Relaxed structures from a DFT study of OH adsorbed on amorphous SiO2 with 4.1 F per nm²

They can include metastable forms and reference structures, such as a clean host or a free molecule. Learned potentials proposed many of the starting structures, and made any amorphous part.

A slab (F6H7O55Si29, net moment 1 μB), relaxed in r2SCAN+rVV10 with the first 34 atoms held:
97
Lattice="12.0481 0 0 -0.1842 12.0409 0 0 0 27" pbc="T T F"
H 6.495 8.504 5
H 1.397 2.37 5.221
H 5.891 4.253 5.189
H 11.44 11.547 5.236
O 0.269 11.591 5.618
O 0.771 2.226 5.933
O 8.161 3.645 6.092
H 10.633 4.226 6.212
Si 6.606 3.958 6.436
Si 6.571 8.685 6.449
Si 0.771 0.764 6.654
O 7.192 10.182 6.744
H 2.94 4.14 6.884
Si 9.444 3.98 7.027
O 5.941 2.668 7.147
O 7.549 7.546 7.092
O 5.076 8.57 7.086
O 2.237 0.405 7.21
O 6.488 5.182 7.481
O 9.145 0.083 7.704
O 11.695 0.874 7.784
O 9.067 5.368 7.81
O 3.884 10.753 7.875
O 9.703 2.679 7.951
Si 7.654 6.183 7.968
Si 7.948 10.878 8
Si 3.326 0.06 8.346
Si 10.2 1.178 8.301
Si 4.285 9.267 8.312
O 8.806 9.659 8.647
O 2.967 8.441 8.835
O 6.863 11.426 9.101
O 5.329 9.28 9.562
O 2.308 11.819 9.685
Si 3.02 4.293 8.337
O 3.022 5.887 8.477
O 4.442 1.169 8.621
Si 5.337 2.49 8.635
O 4.403 3.747 9.004
O 1.823 3.58 9.162
O 7.357 6.553 9.507
Si 2.864 7.025 9.584
O 6.487 2.372 9.786
O 10.347 1.08 9.899
Si 9.227 9.536 10.216
O 1.434 6.787 10.312
O 10.735 10.022 10.448
O 11.765 3.223 10.59
O 4.162 7.026 10.576
Si 1.327 3.291 10.685
Si 7.152 11.585 10.711
O 9.101 3.189 10.827
O 6.801 4.202 10.757
O 9.037 8.038 10.784
Si 10.469 2.319 10.945
Si 4.989 8.403 10.917
Si 7.705 7.143 10.96
Si 2.045 0.285 11.148
O 7.951 0.971 11.082
Si 7.593 2.596 11.093
O 8.246 10.47 11.081
O 2.022 1.917 11.228
H 5.934 4.291 11.19
O 0.366 11.807 11.373
O 6.424 7.976 11.529
O 1.741 4.559 11.643
Si 1.213 6.098 11.771
Si 11.491 10.557 11.771
O 5.916 11.35 11.751
O 3.997 9.249 11.861
O 8.034 5.994 12.049
O 0.334 9.294 12.247
O 2.803 11.62 12.262
O 10.752 1.742 12.416
O 11.745 6.096 12.376
O 7.204 2.707 12.691
O 1.98 7.144 12.765
O 10.461 11.144 12.888
Si 3.393 10.275 12.961
Si 1.191 8.464 13.346
Si 5.979 11.282 13.391
Si 10.383 0.598 13.481
Si 8.588 5.702 13.527
F 9.248 4.273 13.573
F 7.157 10.328 13.81
Si 11.335 6.515 13.909
O 2.299 9.501 13.88
O 4.595 10.689 13.938
O 8.874 0.881 13.951
Si 7.519 1.76 13.968
O 9.739 6.744 13.958
O 6.327 0.681 14.071
O 0.094 7.845 14.375
F 7.401 5.753 14.541
F 11.334 0.76 14.72
F 11.725 5.338 14.873
F 7.498 2.669 15.242

A slab (F6H7O55Si29, net moment 1 μB), relaxed in r2SCAN+rVV10 with the first 34 atoms held:
97
Lattice="12.0481 0 0 -0.1842 12.0409 0 0 0 27" pbc="T T F"
H 6.495 8.504 5
H 1.397 2.37 5.221
H 5.891 4.253 5.189
H 11.44 11.547 5.236
O 0.269 11.591 5.618
O 0.771 2.226 5.933
O 8.161 3.645 6.092
H 10.633 4.226 6.212
Si 6.606 3.958 6.436
Si 6.571 8.685 6.449
Si 0.771 0.764 6.654
O 7.192 10.182 6.744
H 2.94 4.14 6.884
Si 9.444 3.98 7.027
O 5.941 2.668 7.147
O 7.549 7.546 7.092
O 5.076 8.57 7.086
O 2.237 0.405 7.21
O 6.488 5.182 7.481
O 9.145 0.083 7.704
O 11.695 0.874 7.784
O 9.067 5.368 7.81
O 3.884 10.753 7.875
O 9.703 2.679 7.951
Si 7.654 6.183 7.968
Si 7.948 10.878 8
Si 3.326 0.06 8.346
Si 10.2 1.178 8.301
Si 4.285 9.267 8.312
O 8.806 9.659 8.647
O 2.967 8.441 8.835
O 6.863 11.426 9.101
O 5.329 9.28 9.562
O 2.308 11.819 9.685
Si 3.021 4.293 8.328
O 2.991 5.889 8.467
O 4.467 1.169 8.646
Si 5.361 2.518 8.664
O 4.401 3.768 8.972
O 1.824 3.569 9.155
O 7.305 6.457 9.518
Si 2.846 7.022 9.575
O 6.582 2.638 9.738
O 10.34 1.096 9.904
Si 9.184 9.476 10.221
O 1.404 6.793 10.291
O 11.738 3.277 10.545
O 10.669 9.999 10.501
O 4.128 7.032 10.581
Si 1.306 3.307 10.666
O 9.002 7.961 10.739
Si 7.099 11.49 10.709
O 9.05 3.18 10.776
Si 10.461 2.364 10.914
Si 4.97 8.395 10.92
Si 7.608 2.447 10.966
Si 7.661 7.079 10.956
Si 1.999 0.271 11.137
O 7.939 0.87 11.065
O 8.158 10.356 11.097
O 1.938 1.911 11.245
O 0.304 11.811 11.325
O 6.404 7.948 11.523
O 4.421 2.102 11.597
O 1.714 4.568 11.637
Si 1.176 6.108 11.747
O 5.852 11.322 11.731
Si 11.415 10.601 11.799
O 3.994 9.246 11.884
O 7.982 5.918 12.026
O 11.704 6.091 12.342
O 0.248 9.361 12.348
O 2.697 11.571 12.274
O 10.739 1.827 12.402
H 4.189 2.546 12.431
O 7.076 2.816 12.463
O 1.919 7.167 12.742
O 10.366 11.251 12.871
Si 3.347 10.258 12.973
Si 1.133 8.466 13.37
Si 5.888 11.377 13.369
Si 10.269 0.706 13.453
Si 8.53 5.66 13.507
F 9.172 4.22 13.572
O 8.742 1.059 13.83
Si 7.374 1.917 13.799
O 6.184 0.838 13.922
Si 11.292 6.476 13.883
O 9.695 6.692 13.931
O 2.279 9.463 13.907
F 7.108 10.521 13.873
O 4.531 10.75 13.943
O 0.047 7.798 14.384
F 7.355 5.749 14.531
F 11.132 0.851 14.757
F 11.687 5.279 14.821
F 7.29 2.869 15.038

A slab (F6H7O55Si29, net moment 1 μB), relaxed in r2SCAN+rVV10 with the first 34 atoms held:
97
Lattice="12.0481 0 0 -0.1842 12.0409 0 0 0 27" pbc="T T F"
H 6.495 8.504 5
H 1.397 2.37 5.221
H 5.891 4.253 5.189
H 11.44 11.547 5.236
O 0.269 11.591 5.618
O 0.771 2.226 5.933
O 8.161 3.645 6.092
H 10.633 4.226 6.212
Si 6.606 3.958 6.436
Si 6.571 8.685 6.449
Si 0.771 0.764 6.654
O 7.192 10.182 6.744
H 2.94 4.14 6.884
Si 9.444 3.98 7.027
O 5.941 2.668 7.147
O 7.549 7.546 7.092
O 5.076 8.57 7.086
O 2.237 0.405 7.21
O 6.488 5.182 7.481
O 9.145 0.083 7.704
O 11.695 0.874 7.784
O 9.067 5.368 7.81
O 3.884 10.753 7.875
O 9.703 2.679 7.951
Si 7.654 6.183 7.968
Si 7.948 10.878 8
Si 3.326 0.06 8.346
Si 10.2 1.178 8.301
Si 4.285 9.267 8.312
O 8.806 9.659 8.647
O 2.967 8.441 8.835
O 6.863 11.426 9.101
O 5.329 9.28 9.562
O 2.308 11.819 9.685
Si 3.013 4.299 8.329
O 3.013 5.894 8.466
O 4.471 1.164 8.659
Si 5.358 2.515 8.66
O 4.381 3.747 8.988
O 1.801 3.596 9.146
O 7.307 6.458 9.519
Si 2.85 7.025 9.578
O 6.537 2.623 9.781
O 10.346 1.102 9.903
Si 9.185 9.483 10.221
O 1.404 6.792 10.283
O 11.734 3.287 10.55
O 10.664 10.023 10.495
O 4.128 7.037 10.587
Si 1.305 3.318 10.665
O 9.008 7.966 10.737
Si 7.103 11.495 10.709
O 9.044 3.188 10.758
Si 10.458 2.373 10.91
Si 4.958 8.404 10.928
Si 7.611 2.445 10.976
Si 7.659 7.095 10.951
Si 1.999 0.292 11.133
O 7.958 0.871 11.055
O 8.152 10.353 11.099
O 1.959 1.925 11.208
O 0.311 11.821 11.341
O 6.409 7.974 11.516
O 1.712 4.577 11.635
Si 1.181 6.117 11.745
O 5.853 11.358 11.731
O 3.967 9.301 11.829
Si 11.411 10.614 11.799
O 7.975 5.938 12.032
O 11.709 6.099 12.349
O 0.229 9.361 12.339
O 2.729 11.626 12.27
O 10.721 1.84 12.402
O 7.094 2.812 12.472
O 1.919 7.187 12.73
O 10.36 11.262 12.87
Si 3.35 10.285 12.957
Si 1.135 8.484 13.358
Si 5.895 11.377 13.374
Si 10.267 0.716 13.457
Si 8.547 5.681 13.501
F 9.171 4.238 13.582
O 4.968 7.357 13.74
Si 7.372 1.919 13.812
O 6.19 0.834 13.935
O 8.743 1.063 13.85
Si 11.306 6.494 13.888
O 9.706 6.713 13.931
O 2.267 9.501 13.882
F 7.118 10.514 13.857
O 4.537 10.749 13.934
H 5.59 6.794 14.236
O 0.06 7.814 14.386
F 7.367 5.788 14.534
F 11.144 0.862 14.75
F 11.684 5.299 14.835
F 7.288 2.88 15.045
